Relaxed surfaces of MnCo5Pt4 (C2/m)

Miller indices refer to the conventional cell with roughly a = 13.7 Å, b = 3.7 Å, c = 5.3 Å, beta = 101.2°. A slab's termination, or an adsorbate's site, needn't be the most stable one. Unless it was free, the lattice is the bulk crystal's, which may come from another functional.

A (310) slab (20 Co, 4 Mn and 16 Pt atoms, net moment 62.4 μB), relaxed in r2SCAN:
40
Lattice="5.4371 0 0 -1.3628 8.6743 0 0 0 24.7502" pbc="T T F"
Co 2.729 2.043 7.35
Co -0.008 2.001 7.443
Pt 0.003 8.592 7.746
Pt 2.689 8.564 7.796
Mn 4.079 6.391 8.144
Co 1.342 6.433 8.242
Pt 2.706 4.211 8.544
Pt 0.02 4.21 8.571
Co 4.035 1.997 9.398
Co 1.401 2.062 9.415
Co 0.045 0.046 9.989
Co 2.667 0.014 9.984
Pt 0.009 6.415 10.51
Pt 2.702 6.443 10.496
Co 1.374 4.17 10.793
Mn 4.065 4.198 10.813
Pt 0.016 2.072 11.673
Pt 2.693 2.052 11.696
Co -0.012 8.528 11.987
Co 2.72 8.555 11.979
Co 4.066 6.745 12.771
Co 1.361 6.772 12.763
Pt 0.019 4.574 13.054
Pt 2.695 4.554 13.077
Mn 4.083 2.428 13.937
Co 1.337 2.456 13.957
Pt 2.703 0.21 14.24
Pt 0.01 0.182 14.254
Co 0.044 6.612 14.766
Co 2.667 6.58 14.761
Co 1.311 4.564 15.335
Co 4.114 4.629 15.353
Pt 0.005 2.415 16.206
Pt 2.692 2.416 16.179
Co 1.37 0.193 16.508
Mn 4.07 0.234 16.606
Pt 1.345 6.708 17.004
Pt 4.097 6.736 16.954
Co 2.719 4.625 17.307
Co -0.018 4.583 17.4
